Relaxed structures from a DFT study of interstitial Cr at the Frank partial of interstitial type in Si (Fd-3m)

They can include metastable forms and reference structures, such as a clean host or a free molecule. Learned potentials proposed many of the starting structures, and made any amorphous part.

The defect in the dipole's cell (CrSi624, charge +1, net moment 5 μB), relaxed in r2SCAN:
625
Lattice="20.0514 -20.3168 -0.0005 20.2121 20.3168 -0.0013 0 0 15.3992" pbc="T T T"
Si 25.357 -12.395 0.02
Si 18.648 -9.757 0.018
Si 14.116 -9.162 0.003
Si 20.897 -9.01 0.039
Si 14.132 -6.77 0.042
Si 25.558 6.793 0.037
Si 18.797 9.02 0.038
Si 25.577 9.185 0
Si 21.045 9.771 0.017
Si 14.337 12.399 0.02
Si 25.371 -10.052 0.058
Si 27.656 -9.525 0.102
Si 27.651 -7.142 0.116
Si 20.92 -6.659 0.079
Si 29.916 -6.568 0.127
Si 23.199 -5.972 0.099
Si 16.367 -5.898 0.067
Si 23.24 -3.596 0.139
Si 16.38 -3.519 0.118
Si 11.798 -2.812 0.12
Si 18.658 -2.738 0.128
Si 21.034 2.751 0.126
Si 27.89 2.851 0.107
Si 23.311 3.534 0.114
Si 16.45 3.603 0.139
Si 23.326 5.915 0.064
Si 16.494 5.978 0.099
Si 9.776 6.556 0.131
Si 18.772 6.669 0.078
Si 12.042 7.131 0.116
Si 12.041 9.509 0.095
Si 14.322 10.054 0.059
Si 29.946 -4.17 0.171
Si 25.527 -2.886 0.164
Si 18.709 -0.366 0.19
Si 20.983 0.379 0.188
Si 14.165 2.891 0.167
Si 9.757 4.16 0.177
Si 25.502 -0.465 0.27
Si 14.175 0.471 0.279
Si 11.914 -0.297 0.425
Si 27.749 0.332 0.364
Si 31.393 1.39 1.405
Si 8.299 -1.34 1.472
Si 6.011 -1.137 1.597
Si 33.706 -1.107 1.645
Si 33.677 1.157 1.595
Si 35.821 -1.942 1.748
Si 5.953 1.125 1.655
Si 3.844 1.954 1.739
Si 37.815 1.983 1.732
Si 22.085 18.348 1.732
Si 19.748 -19.147 1.75
Si 17.563 -15.992 1.835
Si 6.384 -4.766 1.84
Si 8.502 -3.635 1.84
Si 31.188 3.679 1.832
Si 33.313 4.794 1.835
Si 22.129 16.007 1.835
Si 19.938 19.159 1.751
Si 24.117 -16.063 1.869
Si 19.758 -15.202 1.854
Si 26.44 -13.257 1.944
Si 13.081 -13.197 1.865
Si 19.754 -12.87 1.897
Si 15.266 -12.226 1.887
Si 21.989 -12.144 1.919
Si 15.272 -9.87 1.925
Si 10.808 -9.57 1.89
Si 17.501 -9.016 1.946
Si 10.854 -7.191 1.887
Si 33.329 -4.728 1.894
Si 35.625 -4.245 1.87
Si 6.361 4.735 1.898
Si 28.837 7.221 1.884
Si 22.193 9.032 1.945
Si 28.885 9.599 1.889
Si 24.42 9.891 1.923
Si 17.705 12.153 1.919
Si 24.429 12.248 1.886
Si 19.938 12.883 1.897
Si 26.612 13.225 1.865
Si 13.254 13.259 1.948
Si 19.935 15.214 1.854
Si 28.737 -10.45 2.029
Si 22.009 -9.808 1.961
Si 24.286 -9.183 1.985
Si 31.012 -7.531 2.014
Si 24.306 -6.818 2.021
Si 17.517 -6.655 1.988
Si 26.589 -6.202 2.044
Si 12.976 -6.03 1.971
Si 19.779 -5.882 2.007
Si 12.966 -3.594 2.035
Si 19.81 -3.518 2.049
Si 15.226 -2.737 2.05
Si 24.466 2.754 2.047
Si 19.881 3.53 2.047
Si 26.724 3.621 2.028
Si 19.914 5.894 2.006
Si 26.717 6.058 1.966
Si 13.108 6.202 2.046
Si 22.175 6.671 1.986
Si 15.387 6.824 2.021
Si 8.692 7.489 2.041
Si 15.41 9.188 1.985
Si 17.684 9.817 1.961
Si 10.958 10.414 2.023
Si 26.619 -3.787 2.086
Si 28.904 -3.166 2.122
Si 22.097 -2.787 2.066
Si 22.121 -0.41 2.121
Si 17.569 0.422 2.123
Si 17.594 2.798 2.067
Si 10.791 3.153 2.136
Si 13.07 3.796 2.083
Si 15.303 -0.342 2.177
Si 24.385 0.358 2.171
Si 28.79 -0.601 2.372
Si 10.877 0.716 2.425
Si 8.826 -0.07 3.334
Si 30.894 0.266 3.341
Si 5.034 -1.927 3.544
Si 34.653 1.949 3.545
Si 32.543 -1.561 3.601
Si 2.879 -1.159 3.647
Si 36.807 1.174 3.644
Si 7.153 1.594 3.575
Si 20.76 -18.343 3.679
Si 36.836 -1.139 3.664
Si 2.845 1.153 3.663
Si 18.923 18.355 3.678
Si 20.83 -16.002 3.774
Si 23.047 -15.266 3.797
Si 16.469 -15.224 3.766
Si 23.074 -12.954 3.841
Si 16.431 -12.902 3.808
Si 18.644 -12.097 3.826
Si 11.954 -10.225 3.816
Si 9.706 -6.539 3.802
Si 5.18 -4.216 3.756
Si 9.726 -4.149 3.788
Si 32.238 -3.884 3.828
Si 7.444 3.879 3.82
Si 29.973 4.182 3.791
Si 34.511 4.239 3.753
Si 29.988 6.572 3.799
Si 32.125 7.728 3.795
Si 27.738 10.253 3.815
Si 21.05 12.111 3.825
Si 27.783 12.617 3.794
Si 23.261 12.921 3.807
Si 16.615 12.957 3.842
Si 23.224 15.242 3.765
Si 16.643 15.271 3.798
Si 18.858 16.012 3.774
Si 25.354 -12.402 3.87
Si 25.363 -10.061 3.908
Si 18.648 -9.757 3.868
Si 14.116 -9.161 3.853
Si 20.897 -9.01 3.889
Si 14.133 -6.77 3.892
Si 20.919 -6.659 3.928
Si 23.199 -5.972 3.949
Si 16.367 -5.898 3.917
Si 23.326 5.915 3.915
Si 16.494 5.978 3.949
Si 18.772 6.669 3.928
Si 25.559 6.793 3.889
Si 18.797 9.02 3.888
Si 25.578 9.185 3.851
Si 21.045 9.771 3.867
Si 14.322 10.052 3.909
Si 14.338 12.396 3.871
Si 27.648 -9.542 3.953
Si 27.629 -7.162 3.968
Si 29.916 -6.693 3.973
Si 29.923 -4.342 4.004
Si 23.237 -3.596 3.988
Si 16.38 -3.518 3.968
Si 25.522 -2.882 4.016
Si 11.798 -2.812 3.97
Si 18.658 -2.738 3.978
Si 18.709 -0.366 4.04
Si 20.984 0.379 4.039
Si 21.034 2.751 3.976
Si 14.165 2.891 4.017
Si 27.895 2.864 3.97
Si 23.311 3.535 3.965
Si 16.45 3.603 3.989
Si 9.757 4.16 4.027
Si 9.776 6.556 3.982
Si 12.041 7.133 3.969
Si 12.041 9.513 3.952
Si 25.512 -0.461 4.122
Si 14.174 0.471 4.129
Cr 30.029 -1.895 4.192
Si 11.914 -0.297 4.275
Si 27.759 0.348 4.261
Si 8.299 -1.339 5.322
Si 6.011 -1.137 5.447
Si 31.426 1.431 5.367
Si 33.741 -1.107 5.532
Si 5.953 1.125 5.505
Si 33.703 1.158 5.46
Si 19.747 -19.147 5.599
Si 35.85 -1.945 5.594
Si 3.843 1.954 5.588
Si 37.813 1.983 5.581
Si 22.085 18.349 5.581
Si 19.937 19.159 5.598
Si 24.117 -16.063 5.719
Si 17.561 -15.993 5.686
Si 19.756 -15.204 5.704
Si 13.088 -13.186 5.718
Si 19.752 -12.873 5.747
Si 15.271 -12.22 5.738
Si 10.808 -9.57 5.741
Si 10.854 -7.192 5.737
Si 6.384 -4.766 5.69
Si 35.624 -4.245 5.719
Si 8.502 -3.635 5.69
Si 31.203 3.714 5.704
Si 6.361 4.736 5.748
Si 33.325 4.81 5.692
Si 28.838 7.22 5.736
Si 28.885 9.598 5.739
Si 24.429 12.248 5.736
Si 19.938 12.884 5.746
Si 26.612 13.225 5.715
Si 19.935 15.215 5.703
Si 22.128 16.008 5.684
Si 26.44 -13.256 5.795
Si 21.986 -12.148 5.769
Si 15.275 -9.866 5.775
Si 22.005 -9.814 5.811
Si 24.28 -9.192 5.836
Si 17.503 -9.014 5.796
Si 17.518 -6.654 5.838
Si 12.976 -6.03 5.821
Si 33.328 -4.733 5.755
Si 26.716 6.06 5.819
Si 22.175 6.671 5.836
Si 22.193 9.032 5.795
Si 15.41 9.188 5.836
Si 17.684 9.818 5.81
Si 24.42 9.891 5.773
Si 17.705 12.153 5.769
Si 13.255 13.255 5.796
Si 28.738 -10.449 5.883
Si 31.012 -7.525 5.913
Si 24.295 -6.831 5.871
Si 26.575 -6.222 5.902
Si 19.78 -5.881 5.857
Si 26.58 -3.816 5.936
Si 12.966 -3.594 5.885
Si 19.811 -3.517 5.898
Si 22.098 -2.786 5.917
Si 15.226 -2.737 5.9
Si 17.594 2.798 5.917
Si 24.466 2.753 5.897
Si 19.881 3.53 5.897
Si 26.722 3.624 5.886
Si 13.07 3.795 5.933
Si 19.914 5.894 5.856
Si 13.108 6.201 5.898
Si 15.387 6.824 5.871
Si 8.693 7.489 5.892
Si 10.957 10.418 5.887
Si 28.859 -3.248 6.02
Si 22.124 -0.41 5.971
Si 15.303 -0.342 6.027
Si 17.569 0.422 5.973
Si 24.39 0.356 6.022
Si 10.791 3.153 5.986
Si 28.837 -0.705 6.244
Si 10.876 0.716 6.275
Si 8.825 -0.07 7.185
Si 30.871 0.109 7.186
Si 5.033 -1.926 7.394
Si 32.523 -1.578 7.437
Si 7.152 1.594 7.425
Si 34.672 1.95 7.407
Si 20.759 -18.343 7.529
Si 2.878 -1.159 7.496
Si 36.847 -1.141 7.518
Si 2.844 1.154 7.513
Si 36.821 1.172 7.501
Si 18.931 18.353 7.53
Si 20.831 -16.001 7.624
Si 23.048 -15.264 7.647
Si 16.472 -15.223 7.618
Si 5.18 -4.215 7.605
Si 9.726 -4.149 7.638
Si 29.965 4.189 7.647
Si 34.516 4.239 7.608
Si 32.123 7.729 7.647
Si 27.783 12.617 7.644
Si 23.224 15.242 7.615
Si 16.642 15.271 7.648
Si 18.859 16.011 7.624
Si 23.077 -12.951 7.692
Si 16.433 -12.901 7.66
Si 25.356 -12.397 7.721
Si 18.645 -12.097 7.677
Si 11.954 -10.225 7.668
Si 18.648 -9.757 7.719
Si 14.116 -9.161 7.704
Si 20.896 -9.011 7.74
Si 14.133 -6.77 7.742
Si 9.706 -6.539 7.652
Si 32.248 -3.869 7.672
Si 7.444 3.878 7.67
Si 29.984 6.576 7.655
Si 25.558 6.794 7.741
Si 18.797 9.02 7.738
Si 25.577 9.186 7.701
Si 21.044 9.771 7.716
Si 27.738 10.253 7.665
Si 21.049 12.112 7.675
Si 14.337 12.397 7.723
Si 23.261 12.921 7.656
Si 16.615 12.957 7.691
Si 25.369 -10.054 7.759
Si 27.655 -9.529 7.804
Si 27.649 -7.147 7.823
Si 20.918 -6.66 7.779
Si 29.915 -6.578 7.84
Si 23.197 -5.974 7.801
Si 16.368 -5.898 7.767
Si 23.234 -3.598 7.841
Si 16.381 -3.518 7.817
Si 11.798 -2.812 7.82
Si 18.659 -2.738 7.828
Si 21.034 2.751 7.826
Si 27.901 2.836 7.81
Si 23.311 3.534 7.815
Si 16.45 3.603 7.839
Si 23.326 5.915 7.764
Si 16.494 5.978 7.799
Si 9.776 6.556 7.833
Si 18.772 6.669 7.777
Si 12.041 7.132 7.821
Si 12.041 9.511 7.809
Si 14.322 10.052 7.759
Si 29.946 -4.186 7.9
Si 25.518 -2.89 7.875
Si 18.709 -0.366 7.89
Si 20.985 0.379 7.889
Si 14.164 2.891 7.867
Si 9.757 4.16 7.877
Si 25.524 -0.468 7.967
Si 14.174 0.471 7.979
Si 11.913 -0.297 8.125
Si 27.789 0.304 8.112
Si 8.297 -1.339 9.172
Si 31.396 1.371 9.176
Si 6.009 -1.137 9.298
Si 33.682 1.152 9.3
Si 35.844 -1.946 9.44
Si 33.736 -1.11 9.36
Si 5.952 1.125 9.355
Si 3.842 1.955 9.439
Si 37.821 1.983 9.436
Si 22.088 18.349 9.432
Si 19.753 -19.147 9.452
Si 17.564 -15.992 9.537
Si 6.383 -4.766 9.54
Si 8.502 -3.634 9.539
Si 31.193 3.665 9.543
Si 33.311 4.793 9.54
Si 22.129 16.008 9.534
Si 19.942 19.159 9.451
Si 24.117 -16.063 9.569
Si 19.759 -15.202 9.555
Si 26.441 -13.255 9.645
Si 13.082 -13.199 9.567
Si 19.755 -12.871 9.598
Si 15.266 -12.227 9.588
Si 21.989 -12.145 9.62
Si 15.272 -9.87 9.625
Si 10.807 -9.569 9.592
Si 17.501 -9.017 9.647
Si 10.854 -7.191 9.588
Si 33.331 -4.732 9.6
Si 35.625 -4.246 9.569
Si 6.361 4.737 9.598
Si 28.835 7.223 9.589
Si 22.192 9.033 9.644
Si 28.884 9.601 9.591
Si 24.419 9.892 9.623
Si 17.705 12.153 9.619
Si 24.428 12.249 9.585
Si 19.938 12.883 9.596
Si 26.611 13.226 9.565
Si 13.251 13.258 9.645
Si 19.935 15.214 9.553
Si 28.739 -10.446 9.732
Si 22.009 -9.81 9.661
Si 24.284 -9.185 9.686
Si 31.003 -7.505 9.747
Si 24.304 -6.822 9.722
Si 17.517 -6.655 9.688
Si 26.584 -6.206 9.749
Si 12.976 -6.03 9.671
Si 19.779 -5.882 9.707
Si 12.966 -3.594 9.735
Si 19.809 -3.518 9.749
Si 15.227 -2.737 9.749
Si 24.468 2.75 9.745
Si 19.881 3.53 9.747
Si 26.727 3.611 9.728
Si 19.914 5.894 9.705
Si 26.718 6.052 9.665
Si 13.108 6.201 9.749
Si 22.175 6.671 9.685
Si 15.387 6.824 9.721
Si 8.693 7.492 9.742
Si 15.41 9.188 9.686
Si 17.684 9.818 9.66
Si 10.955 10.434 9.734
Si 26.62 -3.799 9.784
Si 28.897 -3.155 9.841
Si 22.096 -2.788 9.769
Si 22.128 -0.411 9.818
Si 17.569 0.422 9.822
Si 17.594 2.798 9.766
Si 10.791 3.153 9.836
Si 13.07 3.795 9.783
Si 15.303 -0.342 9.876
Si 24.396 0.353 9.867
Si 28.824 -0.713 10.112
Si 10.877 0.716 10.125
Si 8.825 -0.07 11.034
Si 30.867 0.086 11.027
Si 5.032 -1.927 11.245
Si 34.658 1.945 11.246
Si 32.534 -1.583 11.277
Si 2.877 -1.159 11.35
Si 36.811 1.172 11.346
Si 7.153 1.595 11.274
Si 20.762 -18.343 11.382
Si 36.843 -1.141 11.364
Si 2.846 1.154 11.365
Si 18.928 18.354 11.38
Si 20.833 -16.001 11.475
Si 23.049 -15.263 11.497
Si 16.469 -15.225 11.467
Si 16.431 -12.903 11.509
Si 23.078 -12.95 11.541
Si 18.644 -12.098 11.526
Si 11.954 -10.228 11.517
Si 9.705 -6.538 11.502
Si 5.18 -4.215 11.456
Si 9.726 -4.148 11.487
Si 32.246 -3.87 11.519
Si 7.444 3.879 11.519
Si 29.965 4.176 11.487
Si 34.513 4.234 11.455
Si 29.986 6.566 11.5
Si 32.122 7.725 11.495
Si 25.577 9.184 11.549
Si 27.736 10.256 11.515
Si 21.049 12.112 11.525
Si 27.782 12.619 11.494
Si 23.261 12.921 11.507
Si 16.615 12.958 11.541
Si 23.224 15.242 11.465
Si 16.645 15.271 11.496
Si 18.86 16.012 11.474
Si 25.358 -12.395 11.57
Si 25.371 -10.051 11.608
Si 18.648 -9.757 11.568
Si 14.115 -9.162 11.553
Si 20.897 -9.01 11.589
Si 14.132 -6.771 11.592
Si 20.92 -6.659 11.628
Si 23.199 -5.972 11.649
Si 16.367 -5.898 11.617
Si 23.326 5.914 11.613
Si 16.494 5.979 11.649
Si 18.772 6.669 11.627
Si 25.558 6.791 11.586
Si 18.797 9.02 11.588
Si 21.044 9.771 11.566
Si 14.321 10.054 11.608
Si 14.337 12.398 11.57
Si 27.656 -9.524 11.653
Si 27.652 -7.142 11.669
Si 29.916 -6.562 11.681
Si 29.936 -4.165 11.729
Si 23.241 -3.596 11.689
Si 16.38 -3.519 11.668
Si 25.527 -2.886 11.716
Si 11.798 -2.812 11.67
Si 18.658 -2.738 11.678
Si 18.71 -0.366 11.738
Si 20.985 0.379 11.735
Si 21.034 2.751 11.675
Si 27.896 2.833 11.663
Si 14.165 2.89 11.716
Si 23.311 3.533 11.662
Si 16.45 3.603 11.689
Si 9.757 4.161 11.726
Si 9.776 6.557 11.682
Si 12.041 7.136 11.669
Si 12.039 9.518 11.653
Si 25.519 -0.463 11.821
Si 14.175 0.47 11.828
Si 11.914 -0.297 11.975
Si 27.776 0.313 11.954
Si 8.299 -1.339 13.022
Si 31.392 1.363 13.009
Si 6.011 -1.136 13.147
Si 33.679 1.152 13.146
Si 33.738 -1.11 13.203
Si 5.954 1.125 13.205
Si 19.748 -19.147 13.301
Si 35.845 -1.945 13.29
Si 3.845 1.955 13.289
Si 37.814 1.981 13.282
Si 22.082 18.349 13.284
Si 19.933 19.158 13.304
Si 24.118 -16.062 13.419
Si 17.563 -15.994 13.386
Si 19.757 -15.203 13.404
Si 13.081 -13.202 13.416
Si 19.754 -12.872 13.447
Si 15.264 -12.228 13.437
Si 10.807 -9.57 13.44
Si 10.854 -7.192 13.437
Si 6.384 -4.766 13.39
Si 33.334 -4.735 13.441
Si 35.627 -4.245 13.417
Si 8.502 -3.634 13.389
Si 31.19 3.658 13.386
Si 6.362 4.737 13.448
Si 33.309 4.788 13.387
Si 28.835 7.221 13.432
Si 28.884 9.599 13.438
Si 24.429 12.248 13.435
Si 19.938 12.884 13.447
Si 26.611 13.226 13.415
Si 19.935 15.215 13.403
Si 22.128 16.008 13.385
Si 26.442 -13.254 13.494
Si 21.989 -12.145 13.469
Si 15.272 -9.871 13.475
Si 22.009 -9.81 13.51
Si 24.284 -9.184 13.535
Si 17.501 -9.017 13.496
Si 17.517 -6.656 13.538
Si 12.976 -6.03 13.52
Si 26.715 6.056 13.514
Si 22.175 6.67 13.535
Si 22.193 9.032 13.494
Si 15.41 9.189 13.535
Si 17.684 9.818 13.51
Si 24.42 9.89 13.472
Si 17.705 12.153 13.469
Si 13.252 13.257 13.494
Si 28.739 -10.444 13.58
Si 31.002 -7.499 13.587
Si 24.304 -6.821 13.57
Si 26.584 -6.205 13.595
Si 19.779 -5.882 13.557
Si 26.62 -3.797 13.631
Si 12.966 -3.594 13.585
Si 19.811 -3.518 13.598
Si 22.099 -2.787 13.616
Si 15.226 -2.737 13.599
Si 17.594 2.798 13.616
Si 24.464 2.753 13.594
Si 19.882 3.53 13.596
Si 26.721 3.62 13.572
Si 13.07 3.794 13.631
Si 19.914 5.893 13.555
Si 13.109 6.2 13.595
Si 15.387 6.825 13.571
Si 8.694 7.493 13.591
Si 10.955 10.437 13.58
Si 28.896 -3.155 13.685
Si 22.12 -0.41 13.669
Si 15.304 -0.342 13.726
Si 17.57 0.422 13.672
Si 24.384 0.356 13.714
Si 10.791 3.153 13.685
Si 28.809 -0.712 13.948
Si 10.877 0.716 13.974
Si 8.826 -0.071 14.884
Si 30.854 0.075 14.854
Si 5.033 -1.926 15.094
Si 32.522 -1.587 15.112
Si 7.154 1.594 15.124
Si 34.658 1.945 15.092
Si 20.76 -18.342 15.229
Si 2.878 -1.159 15.197
Si 36.831 -1.142 15.22
Si 2.845 1.154 15.213
Si 36.81 1.172 15.197
Si 18.919 18.354 15.234
Si 20.832 -16 15.324
Si 23.049 -15.263 15.346
Si 16.469 -15.225 15.315
Si 5.18 -4.215 15.306
Si 9.726 -4.149 15.337
Si 29.962 4.184 15.328
Si 34.513 4.235 15.302
Si 29.985 6.573 15.346
Si 32.123 7.727 15.342
Si 27.782 12.617 15.344
Si 23.224 15.242 15.315
Si 16.643 15.272 15.346
Si 18.858 16.012 15.325
Si 16.431 -12.903 15.357
Si 23.078 -12.95 15.391
Si 18.644 -12.098 15.375
Si 11.954 -10.226 15.365
Si 9.705 -6.538 15.352
Si 32.252 -3.875 15.362
Si 7.445 3.879 15.369
Si 27.737 10.254 15.364
Si 21.049 12.111 15.375
Si 23.261 12.92 15.356
Si 16.615 12.958 15.391
